Relaxed structures: Mg2AgAlS4

In Mg2AgAlS4, every Mg atom was replaced by Cu or Hg. Each began in the structure of Mg2AgAlS4, and the atoms and the lattice relaxed within its symmetry.

Mg2AgAlS4 (I-42m), relaxed in PBEsol (VASP):
{"group": "I-42m", "cell": {"a": 5.66, "c": 10.783}, "sites": [["Ag", "2a", 0, 0, 0], ["Al", "2b", 0, 0, 0.5], ["Mg", "4d", 0, 0.5, 0.25], ["S", "8i", 0.23, 0.23, 0.6214]]}

Mg2AgAlS4 (I-42m), relaxed in LDA (GPAW):
{"group": "I-42m", "cell": {"a": 5.592, "c": 10.72}, "sites": [["Ag", "2a", 0, 0, 0], ["Al", "2b", 0, 0, 0.5], ["Mg", "4d", 0, 0.5, 0.25], ["S", "8i", 0.2313, 0.2313, 0.6215]]}

Cu2AgAlS4 (I-42m), relaxed in PBEsol (VASP):
{"group": "I-42m", "cell": {"a": 5.365, "c": 10.405}, "sites": [["Ag", "2a", 0, 0, 0], ["Al", "2b", 0, 0, 0.5], ["Cu", "4d", 0, 0.5, 0.25], ["S", "8i", 0.2354, 0.2354, 0.6336]]}

Cu2AgAlS4 (I-42m), relaxed in LDA (GPAW):
{"group": "I-42m", "cell": {"a": 5.302, "c": 10.358}, "sites": [["Ag", "2a", 0, 0, 0], ["Al", "2b", 0, 0, 0.5], ["Cu", "4d", 0, 0.5, 0.25], ["S", "8i", 0.2366, 0.2366, 0.6339]]}

Hg2AgAlS4 (I-42m), relaxed in PBEsol (VASP):
{"group": "I-42m", "cell": {"a": 5.756, "c": 11.102}, "sites": [["Ag", "2a", 0, 0, 0], ["Al", "2b", 0, 0, 0.5], ["Hg", "4d", 0, 0.5, 0.25], ["S", "8i", 0.2323, 0.2323, 0.6131]]}

Hg2AgAlS4 (I-42m), relaxed in LDA (GPAW):
{"group": "I-42m", "cell": {"a": 5.689, "c": 11.025}, "sites": [["Ag", "2a", 0, 0, 0], ["Al", "2b", 0, 0, 0.5], ["Hg", "4d", 0, 0.5, 0.25], ["S", "8i", 0.2335, 0.2335, 0.6132]]}
